Relaxed structures from a DFT study of dicobalt hexacarbonyl tert-butylacetylene adsorbed on TiN(111), with a full layer of NH in the places of the next N

They can include metastable forms and reference structures, such as a clean host or a free molecule. Learned potentials proposed many of the starting structures, and made any amorphous part.

A slab (C12Co2H29N76O25Ti76), relaxed in r2SCAN+rVV10 with the first 76 atoms held:
220
Lattice="13.0203 0 0 -6.5102 11.2759 0 0 0 34" pbc="T T F"
O 1.713 0.198 5
O 6.853 0.791 5
O 11.992 1.385 5
O 4.112 1.978 5
O 9.251 2.572 5
O 1.371 3.165 5
O 6.51 3.759 5
O -1.371 4.352 5
O 3.769 4.946 5
O 8.909 5.539 5
O 1.028 6.133 5
O 6.168 6.726 5
O -1.713 7.319 5
O 3.426 7.913 5
O -4.454 8.506 5
O 0.685 9.1 5
O 5.825 9.693 5
O -2.056 10.287 5
O 3.084 10.88 5
Ti 3.426 0.396 5.95
Ti 8.566 0.989 5.95
Ti 0.685 1.583 5.95
Ti 5.825 2.176 5.95
Ti 10.964 2.769 5.95
Ti 3.084 3.363 5.95
Ti 8.223 3.957 5.95
Ti 0.343 4.55 5.95
Ti 5.482 5.143 5.95
Ti -2.398 5.737 5.95
Ti 2.741 6.33 5.95
Ti 7.881 6.924 5.95
Ti 0 7.517 5.95
Ti 5.14 8.111 5.95
Ti -2.741 8.704 5.95
Ti 2.398 9.298 5.95
Ti -5.482 9.891 5.95
Ti -0.343 10.485 5.95
Ti 4.797 11.078 5.95
N 0 0 7.17
N 5.14 0.594 7.17
N 10.279 1.187 7.17
N 2.398 1.78 7.17
N 7.538 2.374 7.17
N -0.343 2.967 7.17
N 4.797 3.561 7.17
N 9.937 4.154 7.17
N 2.056 4.748 7.17
N 7.195 5.341 7.17
N -0.685 5.935 7.17
N 4.454 6.528 7.17
N -3.426 7.122 7.17
N 1.713 7.715 7.17
N 6.853 8.309 7.17
N -1.028 8.902 7.17
N 4.112 9.495 7.17
N -3.769 10.089 7.17
N 1.371 10.682 7.17
Ti 1.713 0.198 8.389
Ti 6.853 0.791 8.389
Ti 11.992 1.385 8.389
Ti 4.112 1.978 8.389
Ti 9.251 2.572 8.389
Ti 1.371 3.165 8.389
Ti 6.51 3.759 8.389
Ti -1.371 4.352 8.389
Ti 3.769 4.946 8.389
Ti 8.909 5.539 8.389
Ti 1.028 6.133 8.389
Ti 6.168 6.726 8.389
Ti -1.713 7.319 8.389
Ti 3.426 7.913 8.389
Ti -4.454 8.506 8.389
Ti 0.685 9.1 8.389
Ti 5.825 9.693 8.389
Ti -2.056 10.287 8.389
Ti 3.084 10.88 8.389
N 3.427 0.396 9.609
N 8.567 0.989 9.61
N 0.685 1.583 9.61
N 5.826 2.177 9.609
N 10.965 2.769 9.611
N 3.085 3.364 9.609
N 8.224 3.956 9.61
N 0.344 4.55 9.609
N 5.483 5.144 9.609
N -2.398 5.736 9.609
N 2.742 6.331 9.609
N 7.882 6.923 9.609
N 0.001 7.518 9.609
N 5.14 8.111 9.61
N -2.74 8.704 9.608
N 2.399 9.298 9.61
N -5.482 9.892 9.609
N -0.342 10.484 9.609
N 4.798 11.079 9.611
Ti 0.002 0.001 10.834
Ti 5.144 0.594 10.829
Ti 10.282 1.187 10.837
Ti 2.403 1.781 10.826
Ti 7.539 2.375 10.831
Ti -0.34 2.966 10.834
Ti 4.8 3.562 10.83
Ti 9.937 4.154 10.829
Ti 2.06 4.75 10.828
Ti 7.197 5.341 10.832
Ti -0.683 5.936 10.827
Ti 4.457 6.528 10.829
Ti -3.426 7.123 10.83
Ti 1.716 7.713 10.832
Ti 6.855 8.307 10.828
Ti -1.026 8.901 10.829
Ti 4.112 9.495 10.829
Ti -3.765 10.088 10.828
Ti 1.372 10.681 10.83
N 1.715 0.2 12.047
N 6.851 0.791 12.049
N 4.112 1.978 12.047
N 1.373 3.164 12.047
N -1.37 4.352 12.048
N 3.771 4.947 12.05
N 8.909 5.538 12.05
N 1.03 6.135 12.049
N 6.169 6.724 12.05
N -1.711 7.32 12.048
N 3.427 7.913 12.05
N -4.453 8.504 12.049
N 5.825 9.693 12.048
N -2.055 10.286 12.048
N 11.995 1.385 12.06
N 9.252 2.575 12.052
N 6.51 3.759 12.052
N 0.686 9.101 12.051
N 3.086 10.877 12.052
Ti 3.422 0.395 13.28
Ti 8.558 0.989 13.274
Ti 0.686 1.583 13.296
Ti 5.82 2.176 13.287
Ti 10.968 2.773 13.296
Ti 3.08 3.363 13.28
Ti 8.226 3.953 13.29
Ti 0.348 4.562 13.276
Ti 5.483 5.141 13.29
Ti -2.394 5.737 13.278
Ti 2.745 6.333 13.288
Ti 7.884 6.921 13.288
Ti 0.002 7.521 13.286
Ti 5.144 8.11 13.278
Ti -2.741 8.702 13.286
Ti 2.402 9.303 13.291
Ti -5.475 9.881 13.275
Ti -0.348 10.486 13.284
Ti 4.801 11.076 13.296
N 10.273 1.186 14.344
N -0.337 2.977 14.35
N 2.056 4.75 14.348
N -0.683 5.936 14.348
N 6.855 8.307 14.348
N -3.769 10.087 14.347
N -6.503 11.267 14.349
N 5.136 0.593 14.353
N 2.398 1.78 14.353
N 7.537 2.37 14.352
N 4.794 3.559 14.354
N 9.94 4.154 14.356
N 7.198 5.34 14.357
N 4.457 6.529 14.355
N -3.422 7.118 14.352
N 1.716 7.718 14.354
N -1.028 8.903 14.355
N 4.115 9.496 14.356
N 1.369 10.685 14.352
H 5.104 0.589 15.368
H 10.182 1.172 15.353
H 2.441 1.783 15.367
H 7.511 2.365 15.366
H -0.27 3.08 15.358
H 4.765 3.555 15.369
H 9.955 4.204 15.37
H 2.087 4.725 15.361
H 7.199 5.343 15.371
H -0.709 5.936 15.362
H 4.469 6.544 15.37
H -3.407 7.104 15.367
H 1.72 7.707 15.369
H 6.834 8.296 15.362
H -1.033 8.898 15.37
H 4.145 9.445 15.37
H -3.746 10.11 15.361
H 1.344 10.681 15.366
H -6.412 11.177 15.357
H 12.014 1.383 16.042
H 9.189 2.369 16.908
H 2.988 11.039 16.902
C 12.028 1.384 17.12
O 2.655 0.161 17.445
O 2.262 3.431 17.445
O -1.794 5.094 17.435
O 5.611 8.865 17.435
C 1.576 0.19 17.838
C 1.22 3.149 17.84
C -1.271 4.148 17.828
C 5.899 9.907 17.827
C 9.017 2.285 17.985
C 2.804 11.075 17.98
C 11.26 1.291 18.203
H 7.949 2.125 18.155
H 1.729 10.977 18.153
Co -0.101 0.203 18.407
Co -0.406 2.741 18.409
H 3.3 10.219 18.441
H 9.296 3.231 18.451
C 9.819 1.119 18.586
C 9.626 1.093 20.1
C -0.433 2.991 20.172
C 6.445 11.229 20.17
H 8.569 0.965 20.343
H 10.181 0.269 20.551
H 9.969 2.025 20.553
O -0.46 3.167 21.302
O 6.464 11.052 21.299

A slab (C12Co2H29N76O25Ti76), relaxed in r2SCAN+rVV10 with the first 76 atoms held:
220
Lattice="13.0203 0 0 -6.5102 11.2759 0 0 0 34" pbc="T T F"
O 1.713 0.198 5
O 6.853 0.791 5
O 11.992 1.385 5
O 4.112 1.978 5
O 9.251 2.572 5
O 1.371 3.165 5
O 6.51 3.759 5
O -1.371 4.352 5
O 3.769 4.946 5
O 8.909 5.539 5
O 1.028 6.133 5
O 6.168 6.726 5
O -1.713 7.319 5
O 3.426 7.913 5
O -4.454 8.506 5
O 0.685 9.1 5
O 5.825 9.693 5
O -2.056 10.287 5
O 3.084 10.88 5
Ti 3.426 0.396 5.95
Ti 8.566 0.989 5.95
Ti 0.685 1.583 5.95
Ti 5.825 2.176 5.95
Ti 10.964 2.769 5.95
Ti 3.084 3.363 5.95
Ti 8.223 3.957 5.95
Ti 0.343 4.55 5.95
Ti 5.482 5.143 5.95
Ti -2.398 5.737 5.95
Ti 2.741 6.33 5.95
Ti 7.881 6.924 5.95
Ti 0 7.517 5.95
Ti 5.14 8.111 5.95
Ti -2.741 8.704 5.95
Ti 2.398 9.298 5.95
Ti -5.482 9.891 5.95
Ti -0.343 10.485 5.95
Ti 4.797 11.078 5.95
N 0 0 7.17
N 5.14 0.594 7.17
N 10.279 1.187 7.17
N 2.398 1.78 7.17
N 7.538 2.374 7.17
N -0.343 2.967 7.17
N 4.797 3.561 7.17
N 9.937 4.154 7.17
N 2.056 4.748 7.17
N 7.195 5.341 7.17
N -0.685 5.935 7.17
N 4.454 6.528 7.17
N -3.426 7.122 7.17
N 1.713 7.715 7.17
N 6.853 8.309 7.17
N -1.028 8.902 7.17
N 4.112 9.495 7.17
N -3.769 10.089 7.17
N 1.371 10.682 7.17
Ti 1.713 0.198 8.389
Ti 6.853 0.791 8.389
Ti 11.992 1.385 8.389
Ti 4.112 1.978 8.389
Ti 9.251 2.572 8.389
Ti 1.371 3.165 8.389
Ti 6.51 3.759 8.389
Ti -1.371 4.352 8.389
Ti 3.769 4.946 8.389
Ti 8.909 5.539 8.389
Ti 1.028 6.133 8.389
Ti 6.168 6.726 8.389
Ti -1.713 7.319 8.389
Ti 3.426 7.913 8.389
Ti -4.454 8.506 8.389
Ti 0.685 9.1 8.389
Ti 5.825 9.693 8.389
Ti -2.056 10.287 8.389
Ti 3.084 10.88 8.389
N 3.427 0.396 9.609
N 8.566 0.99 9.608
N 0.685 1.582 9.608
N 5.826 2.177 9.61
N 10.965 2.77 9.609
N 3.085 3.363 9.61
N 8.223 3.957 9.61
N 0.343 4.55 9.609
N 5.483 5.143 9.611
N -2.397 5.737 9.61
N 2.742 6.33 9.61
N 7.881 6.923 9.61
N 0.001 7.517 9.61
N 5.14 8.11 9.61
N -2.74 8.704 9.609
N 2.399 9.297 9.609
N -5.481 9.891 9.609
N -0.342 10.484 9.609
N 4.798 11.078 9.608
Ti 5.141 0.592 10.827
Ti 10.283 1.187 10.826
Ti 2.399 1.779 10.827
Ti 7.539 2.376 10.834
Ti -0.339 2.967 10.83
Ti 4.801 3.562 10.836
Ti 9.941 4.155 10.828
Ti 2.057 4.749 10.83
Ti 7.197 5.34 10.836
Ti -0.683 5.935 10.831
Ti 4.457 6.528 10.832
Ti -3.423 7.123 10.828
Ti 1.715 7.714 10.83
Ti 6.854 8.31 10.829
Ti -1.025 8.902 10.83
Ti 4.113 9.497 10.83
Ti -3.767 10.087 10.83
Ti 1.372 10.681 10.827
Ti -6.508 11.275 10.829
N 1.714 0.199 12.049
N 6.852 0.789 12.047
N 11.993 1.384 12.048
N 4.114 1.975 12.047
N 9.254 2.573 12.047
N 1.369 3.165 12.048
N 8.911 5.537 12.048
N 3.427 7.912 12.05
N -4.452 8.508 12.048
N 0.686 9.099 12.05
N 5.827 9.693 12.05
N 3.086 10.878 12.046
N 6.511 3.759 12.061
N -1.372 4.352 12.05
N 3.771 4.947 12.052
N 1.027 6.133 12.051
N 6.166 6.726 12.052
N -1.713 7.32 12.051
N -2.054 10.287 12.05
Ti 3.43 0.4 13.286
Ti 8.574 0.98 13.27
Ti 0.686 1.584 13.285
Ti 5.83 2.175 13.29
Ti 10.961 2.768 13.285
Ti 3.075 3.363 13.272
Ti 8.223 3.954 13.293
Ti 0.337 4.55 13.285
Ti 5.483 5.143 13.304
Ti -2.403 5.737 13.287
Ti 2.74 6.327 13.286
Ti 7.884 6.933 13.272
Ti 0 7.517 13.287
Ti 5.144 8.112 13.285
Ti -2.739 8.706 13.288
Ti 2.401 9.294 13.285
Ti -5.479 9.896 13.285
Ti -0.338 10.486 13.286
Ti 4.8 11.078 13.284
N 10.279 1.183 14.347
N 2.399 1.783 14.347
N 7.546 2.363 14.348
N 4.788 3.556 14.35
N -3.427 7.123 14.347
N 1.375 10.681 14.345
N 0.002 0.001 14.354
N 5.143 0.595 14.357
N -0.344 2.966 14.353
N 9.934 4.153 14.358
N 2.054 4.745 14.351
N 7.202 5.348 14.352
N -0.687 5.934 14.354
N 4.454 6.529 14.355
N 1.715 7.714 14.355
N 6.856 8.309 14.352
N -1.026 8.902 14.354
N 4.114 9.493 14.353
N -3.767 10.091 14.353
H 0.003 0.007 15.368
H 5.149 0.592 15.373
H 10.279 1.19 15.361
H 2.407 1.767 15.361
H 7.625 2.255 15.354
H -0.353 2.952 15.368
H 4.68 3.497 15.356
H 9.938 4.145 15.374
H 2.035 4.73 15.366
H 7.281 5.442 15.359
H -0.697 5.934 15.369
H 4.431 6.574 15.367
H -3.425 7.118 15.361
H 1.713 7.721 15.37
H 6.878 8.322 15.367
H -1.02 8.908 15.369
H 4.111 9.508 15.368
H -3.759 10.1 15.368
H 1.38 10.685 15.359
H 6.525 3.725 16.061
H 3.867 5.056 16.807
H 5.922 6.663 16.957
C 6.52 3.712 17.14
O 3.339 1.579 17.491
O 9.985 2.056 17.533
O 9.248 6.365 17.523
O 0.89 11.229 17.542
C 6.854 0.899 17.898
C 4.375 1.917 17.859
C 9.18 2.783 17.91
C 3.739 5.197 17.884
C 8.706 5.42 17.891
H 3.078 6.053 18.045
C 5.696 6.752 18.024
C 6.014 4.318 18.212
H 4.988 7.574 18.162
H 3.251 4.312 18.293
Co 5.975 2.34 18.433
Co 7.956 3.942 18.455
C 5.092 5.447 18.57
H 6.616 7.006 18.551
C 4.888 5.567 20.078
C 5.763 2.195 20.194
C 8.128 4.112 20.219
H 4.228 6.407 20.303
H 4.436 4.66 20.483
H 5.838 5.734 20.589
O 5.613 2.096 21.324
O 8.247 4.24 21.349

A slab (C12Co2H29N76O25Ti76), relaxed in r2SCAN+rVV10 with the first 76 atoms held:
220
Lattice="13.0203 0 0 -6.5102 11.2759 0 0 0 34" pbc="T T F"
O 1.713 0.198 5
O 6.853 0.791 5
O 11.992 1.385 5
O 4.112 1.978 5
O 9.251 2.572 5
O 1.371 3.165 5
O 6.51 3.759 5
O -1.371 4.352 5
O 3.769 4.946 5
O 8.909 5.539 5
O 1.028 6.133 5
O 6.168 6.726 5
O -1.713 7.319 5
O 3.426 7.913 5
O -4.454 8.506 5
O 0.685 9.1 5
O 5.825 9.693 5
O -2.056 10.287 5
O 3.084 10.88 5
Ti 3.426 0.396 5.95
Ti 8.566 0.989 5.95
Ti 0.685 1.583 5.95
Ti 5.825 2.176 5.95
Ti 10.964 2.769 5.95
Ti 3.084 3.363 5.95
Ti 8.223 3.957 5.95
Ti 0.343 4.55 5.95
Ti 5.482 5.143 5.95
Ti -2.398 5.737 5.95
Ti 2.741 6.33 5.95
Ti 7.881 6.924 5.95
Ti 0 7.517 5.95
Ti 5.14 8.111 5.95
Ti -2.741 8.704 5.95
Ti 2.398 9.298 5.95
Ti -5.482 9.891 5.95
Ti -0.343 10.485 5.95
Ti 4.797 11.078 5.95
N 0 0 7.17
N 5.14 0.594 7.17
N 10.279 1.187 7.17
N 2.398 1.78 7.17
N 7.538 2.374 7.17
N -0.343 2.967 7.17
N 4.797 3.561 7.17
N 9.937 4.154 7.17
N 2.056 4.748 7.17
N 7.195 5.341 7.17
N -0.685 5.935 7.17
N 4.454 6.528 7.17
N -3.426 7.122 7.17
N 1.713 7.715 7.17
N 6.853 8.309 7.17
N -1.028 8.902 7.17
N 4.112 9.495 7.17
N -3.769 10.089 7.17
N 1.371 10.682 7.17
Ti 1.713 0.198 8.389
Ti 6.853 0.791 8.389
Ti 11.992 1.385 8.389
Ti 4.112 1.978 8.389
Ti 9.251 2.572 8.389
Ti 1.371 3.165 8.389
Ti 6.51 3.759 8.389
Ti -1.371 4.352 8.389
Ti 3.769 4.946 8.389
Ti 8.909 5.539 8.389
Ti 1.028 6.133 8.389
Ti 6.168 6.726 8.389
Ti -1.713 7.319 8.389
Ti 3.426 7.913 8.389
Ti -4.454 8.506 8.389
Ti 0.685 9.1 8.389
Ti 5.825 9.693 8.389
Ti -2.056 10.287 8.389
Ti 3.084 10.88 8.389
N 3.427 0.396 9.61
N 8.567 0.989 9.609
N 0.686 1.582 9.609
N 5.826 2.176 9.609
N 10.966 2.769 9.609
N 3.084 3.363 9.609
N 8.224 3.957 9.609
N 0.344 4.55 9.609
N 5.483 5.144 9.61
N -2.397 5.737 9.609
N 2.742 6.331 9.61
N 7.881 6.924 9.61
N 0.001 7.518 9.609
N 5.141 8.111 9.61
N -2.74 8.704 9.61
N 2.399 9.297 9.609
N -5.482 9.891 9.61
N -0.342 10.485 9.609
N 4.798 11.078 9.61
Ti 0.002 0.002 10.831
Ti 5.142 0.594 10.83
Ti 10.281 1.187 10.829
Ti 2.4 1.78 10.831
Ti 7.539 2.372 10.827
Ti -0.34 2.967 10.829
Ti 4.798 3.558 10.828
Ti 9.938 4.154 10.829
Ti 2.058 4.747 10.829
Ti 7.198 5.342 10.832
Ti -0.68 5.935 10.828
Ti 4.457 6.529 10.832
Ti -3.424 7.122 10.832
Ti 1.716 7.715 10.832
Ti 6.856 8.308 10.834
Ti -1.023 8.903 10.827
Ti 4.113 9.496 10.83
Ti -3.767 10.089 10.832
Ti 1.374 10.682 10.83
N 9.252 2.57 12.046
N 6.51 3.755 12.047
N -1.368 4.351 12.046
N 3.769 4.945 12.047
N -1.709 7.319 12.047
N -2.054 10.287 12.047
N 1.714 0.199 12.051
N 6.853 0.792 12.05
N 11.994 1.385 12.051
N 4.114 1.978 12.051
N 1.372 3.165 12.05
N 8.91 5.539 12.05
N 1.028 6.133 12.05
N 6.17 6.726 12.053
N 3.427 7.913 12.051
N -4.454 8.505 12.053
N 0.685 9.099 12.051
N 5.825 9.695 12.05
N 3.085 10.88 12.051
Ti 3.429 0.4 13.285
Ti 8.568 0.989 13.283
Ti 0.687 1.585 13.288
Ti 5.828 2.179 13.294
Ti 10.969 2.766 13.282
Ti 3.087 3.366 13.283
Ti 8.23 3.955 13.28
Ti 0.345 4.55 13.284
Ti 5.483 5.146 13.28
Ti -2.397 5.731 13.28
Ti 2.739 6.331 13.284
Ti 7.883 6.922 13.293
Ti -0.004 7.517 13.292
Ti 5.137 8.108 13.286
Ti -2.742 8.706 13.28
Ti 2.397 9.297 13.285
Ti -5.478 9.895 13.286
Ti -0.343 10.484 13.283
Ti 4.798 11.078 13.288
N 9.939 4.151 14.348
N 7.195 5.334 14.348
N -3.418 7.121 14.348
N 6.851 8.312 14.348
N 0.001 -0.001 14.356
N 5.141 0.592 14.354
N 10.28 1.187 14.354
N 2.401 1.782 14.353
N 7.541 2.374 14.351
N -0.342 2.968 14.354
N 4.8 3.563 14.352
N 2.059 4.748 14.353
N -0.686 5.934 14.351
N 4.454 6.527 14.351
N 1.713 7.714 14.354
N -1.03 8.901 14.351
N 4.113 9.495 14.355
N -3.766 10.09 14.352
N 1.371 10.682 14.352
H -0.003 0.018 15.37
H 5.141 0.575 15.369
H 10.266 1.213 15.368
H 2.409 1.784 15.368
H 7.582 2.369 15.365
H -0.356 2.99 15.369
H 4.779 3.583 15.366
H 9.958 4.128 15.362
H 2.072 4.744 15.368
H 7.17 5.224 15.357
H -0.689 5.893 15.365
H 4.44 6.486 15.365
H -3.303 7.114 15.357
H 1.716 7.707 15.368
H 6.811 8.375 15.36
H -1.042 8.928 15.365
H 4.098 9.505 15.37
H -3.721 10.093 15.366
H 1.367 10.689 15.367
H 7.899 6.902 16.101
H 5.278 8.302 16.985
H -5.629 9.834 16.997
C 7.92 6.874 17.179
O 8.64 3.089 17.462
O 4.669 4.939 17.455
O -1.721 5.029 17.452
O -2.26 9.372 17.464
C 8.139 4.041 17.867
C 5.715 5.19 17.863
C -2.473 5.795 17.862
C -2.821 8.453 17.869
C 5.222 8.463 18.066
C 7.248 9.932 18.078
C 7.473 7.487 18.273
H 4.613 9.352 18.254
H 6.592 10.786 18.265
Co 7.334 5.505 18.452
Co -3.619 7.008 18.453
H 4.719 7.607 18.516
H -4.805 10.141 18.535
C 6.623 8.658 18.67
C 7.137 5.334 20.214
C -3.397 7.136 20.216
C 6.512 8.799 20.186
H 5.886 9.657 20.44
H 6.063 7.908 20.628
H 7.494 8.947 20.637
O 6.994 5.219 21.343
O -3.247 7.231 21.346

A slab (C12Co2H29N76O25Ti76), relaxed in r2SCAN+rVV10 with the first 76 atoms held:
220
Lattice="13.0203 0 0 -6.5102 11.2759 0 0 0 34" pbc="T T F"
O 1.713 0.198 5
O 6.853 0.791 5
O 11.992 1.385 5
O 4.112 1.978 5
O 9.251 2.572 5
O 1.371 3.165 5
O 6.51 3.759 5
O -1.371 4.352 5
O 3.769 4.946 5
O 8.909 5.539 5
O 1.028 6.133 5
O 6.168 6.726 5
O -1.713 7.319 5
O 3.426 7.913 5
O -4.454 8.506 5
O 0.685 9.1 5
O 5.825 9.693 5
O -2.056 10.287 5
O 3.084 10.88 5
Ti 3.426 0.396 5.95
Ti 8.566 0.989 5.95
Ti 0.685 1.583 5.95
Ti 5.825 2.176 5.95
Ti 10.964 2.769 5.95
Ti 3.084 3.363 5.95
Ti 8.223 3.957 5.95
Ti 0.343 4.55 5.95
Ti 5.482 5.143 5.95
Ti -2.398 5.737 5.95
Ti 2.741 6.33 5.95
Ti 7.881 6.924 5.95
Ti 0 7.517 5.95
Ti 5.14 8.111 5.95
Ti -2.741 8.704 5.95
Ti 2.398 9.298 5.95
Ti -5.482 9.891 5.95
Ti -0.343 10.485 5.95
Ti 4.797 11.078 5.95
N 0 0 7.17
N 5.14 0.594 7.17
N 10.279 1.187 7.17
N 2.398 1.78 7.17
N 7.538 2.374 7.17
N -0.343 2.967 7.17
N 4.797 3.561 7.17
N 9.937 4.154 7.17
N 2.056 4.748 7.17
N 7.195 5.341 7.17
N -0.685 5.935 7.17
N 4.454 6.528 7.17
N -3.426 7.122 7.17
N 1.713 7.715 7.17
N 6.853 8.309 7.17
N -1.028 8.902 7.17
N 4.112 9.495 7.17
N -3.769 10.089 7.17
N 1.371 10.682 7.17
Ti 1.713 0.198 8.389
Ti 6.853 0.791 8.389
Ti 11.992 1.385 8.389
Ti 4.112 1.978 8.389
Ti 9.251 2.572 8.389
Ti 1.371 3.165 8.389
Ti 6.51 3.759 8.389
Ti -1.371 4.352 8.389
Ti 3.769 4.946 8.389
Ti 8.909 5.539 8.389
Ti 1.028 6.133 8.389
Ti 6.168 6.726 8.389
Ti -1.713 7.319 8.389
Ti 3.426 7.913 8.389
Ti -4.454 8.506 8.389
Ti 0.685 9.1 8.389
Ti 5.825 9.693 8.389
Ti -2.056 10.287 8.389
Ti 3.084 10.88 8.389
N 3.427 0.395 9.61
N 8.567 0.989 9.61
N 0.686 1.583 9.609
N 5.826 2.175 9.608
N 10.965 2.77 9.61
N 3.084 3.363 9.609
N 8.225 3.957 9.609
N 0.343 4.549 9.609
N 5.483 5.144 9.608
N -2.398 5.737 9.61
N 2.742 6.33 9.608
N 7.882 6.924 9.61
N 0 7.518 9.61
N 5.14 8.111 9.609
N -2.74 8.704 9.611
N 2.399 9.298 9.609
N -5.481 9.891 9.61
N -0.343 10.484 9.61
N 4.797 11.079 9.609
Ti 0.001 0.001 10.828
Ti 5.141 0.592 10.833
Ti 10.281 1.187 10.831
Ti 2.399 1.782 10.828
Ti 7.542 2.374 10.827
Ti -0.342 2.967 10.832
Ti 4.798 3.561 10.827
Ti 9.94 4.154 10.831
Ti 2.057 4.749 10.83
Ti 7.198 5.34 10.829
Ti -0.683 5.932 10.829
Ti 4.458 6.528 10.828
Ti -3.425 7.121 10.832
Ti 1.718 7.715 10.827
Ti 6.854 8.308 10.829
Ti -1.028 8.904 10.836
Ti 4.115 9.496 10.831
Ti -3.765 10.089 10.836
Ti 1.374 10.682 10.828
N 1.714 0.2 12.047
N 6.856 0.79 12.047
N 4.111 1.98 12.047
N 6.513 3.761 12.046
N 3.77 4.945 12.048
N 1.03 6.13 12.047
N 6.168 6.726 12.049
N 3.426 7.913 12.048
N 0.688 9.102 12.048
N 5.823 9.694 12.048
N 11.992 1.384 12.051
N 9.253 2.572 12.051
N 1.373 3.164 12.05
N -1.369 4.351 12.052
N 8.91 5.538 12.05
N -1.715 7.319 12.051
N -4.452 8.505 12.052
N -2.055 10.286 12.061
N 3.083 10.88 12.051
Ti 3.431 0.398 13.288
Ti 8.565 0.991 13.286
Ti 0.69 1.579 13.285
Ti 5.83 2.187 13.271
Ti 10.967 2.769 13.289
Ti 3.088 3.362 13.287
Ti 8.226 3.959 13.287
Ti 0.346 4.546 13.287
Ti 5.483 5.146 13.283
Ti -2.393 5.737 13.286
Ti 2.742 6.33 13.283
Ti 7.879 6.927 13.285
Ti 0.006 7.509 13.269
Ti 5.135 8.111 13.282
Ti -2.74 8.706 13.305
Ti 2.394 9.297 13.288
Ti -5.491 9.89 13.273
Ti -0.343 10.488 13.293
Ti 4.796 11.079 13.288
N 5.146 0.604 14.348
N 7.537 2.376 14.348
N 4.8 3.562 14.345
N 1.713 7.713 14.345
N -6.509 11.273 14.349
N 10.279 1.186 14.355
N 2.402 1.778 14.357
N -0.34 2.965 14.354
N 9.938 4.155 14.356
N 2.058 4.747 14.353
N 7.196 5.343 14.354
N -0.681 5.935 14.353
N 4.454 6.528 14.352
N -3.427 7.12 14.355
N 6.851 8.309 14.35
N -1.02 8.895 14.35
N 4.11 9.494 14.353
N -3.777 10.091 14.35
N 1.369 10.681 14.358
H 0.011 0.014 15.364
H 5.192 0.719 15.355
H 10.266 1.184 15.37
H 2.406 1.777 15.372
H 7.539 2.359 15.363
H -0.328 2.943 15.369
H 4.816 3.554 15.359
H 9.94 4.142 15.37
H 2.071 4.747 15.368
H 7.187 5.327 15.368
H -0.655 5.926 15.367
H 4.451 6.519 15.367
H -3.446 7.069 15.367
H 1.714 7.703 15.359
H 6.826 8.311 15.365
H -0.914 8.807 15.355
H 4.107 9.492 15.368
H -3.888 10.127 15.357
H 1.371 10.688 15.373
H -2.023 10.29 16.059
H -4.371 8.469 16.799
H -2.039 7.286 16.984
C -2.023 10.299 17.137
O 0.997 0.582 17.474
O 7.63 1.247 17.511
O 1.112 8.137 17.529
O 4.736 2.865 17.558
C 2.072 0.423 17.853
C 6.959 0.396 17.891
C 4.345 1.844 17.911
C -4.48 8.331 17.878
C 0.426 8.987 17.887
C -2.277 7.156 18.044
H 8.037 7.376 18.054
H -2.839 6.225 18.161
C -2.406 9.611 18.211
H -5.117 9.127 18.267
Co 3.716 0.275 18.437
Co -0.56 10.323 18.443
H -1.342 7.06 18.597
C -3.109 8.336 18.574
C -3.298 8.19 20.081
C 3.476 0.369 20.198
C -0.356 10.194 20.207
H -3.788 7.241 20.308
H -3.92 8.995 20.476
H -2.339 8.212 20.6
O 3.306 0.43 21.327
O -0.216 10.096 21.338
